Relaxed structures: PtSe2 on Cu2WS4

In the stack, the two sheets are strained by up to about 3% to share a cell.

The stack (Cu10Pt12S20Se24W5), relaxed in r2SCAN+rVV10:
71
Lattice="7.5048 0 0 -3.7524 19.1212 0 0 0 22.4994" pbc="T T F"
S 0.002 1.82 6.991
S 3.752 2.001 6.991
S 3.751 5.646 6.988
S 0 5.822 6.985
S 0 9.478 6.984
S 3.751 9.651 6.991
S 3.753 13.295 6.991
S 0.001 13.475 6.991
S 0 17.119 6.988
S 3.751 17.298 6.985
Cu 1.877 1.913 8.31
Cu 5.63 1.917 8.309
W 3.754 3.824 8.279
Cu 1.878 5.741 8.308
Cu 5.628 5.737 8.306
W -0.003 7.651 8.264
Cu -1.877 9.565 8.307
Cu 1.876 9.565 8.308
W 3.754 11.474 8.282
Cu -1.875 13.381 8.311
Cu 1.876 13.378 8.312
W 0 15.298 8.281
Cu -1.878 17.202 8.303
Cu 1.875 17.206 8.304
W 3.751 19.117 8.279
S 1.95 3.825 9.597
S 5.562 3.823 9.594
S 1.807 7.652 9.574
S 5.688 7.652 9.568
S -1.945 11.475 9.599
S 1.951 11.474 9.603
S -1.81 15.301 9.591
S 1.809 15.299 9.593
S -1.945 19.113 9.589
S 1.941 19.113 9.588
Se 0.309 17.153 12.846
Se 4.061 17.154 12.846
Se 2.188 1.229 12.861
Se 5.94 1.23 12.861
Se 0.307 4.408 12.86
Se 4.059 4.408 12.86
Se 2.19 7.59 12.88
Se 5.944 7.591 12.88
Se 0.307 10.775 12.857
Se 4.058 10.775 12.858
Se -1.564 13.961 12.857
Se 2.188 13.961 12.857
Pt 0.311 0.17 14.165
Pt 4.064 0.171 14.166
Pt 2.185 3.359 14.174
Pt 5.937 3.359 14.174
Pt 0.311 6.541 14.182
Pt 4.064 6.541 14.182
Pt -1.567 9.732 14.175
Pt 2.187 9.732 14.176
Pt 0.31 12.916 14.17
Pt 4.063 12.915 14.17
Pt -1.567 16.104 14.162
Pt 2.186 16.104 14.162
Se 0.308 2.306 15.483
Se 4.061 2.307 15.483
Se 2.189 5.495 15.49
Se 5.941 5.495 15.49
Se 0.308 8.681 15.488
Se 4.061 8.683 15.487
Se -1.565 11.871 15.484
Se 2.188 11.871 15.484
Se 0.309 15.056 15.478
Se 4.062 15.056 15.477
Se -1.566 18.241 15.477
Se 2.187 18.241 15.477
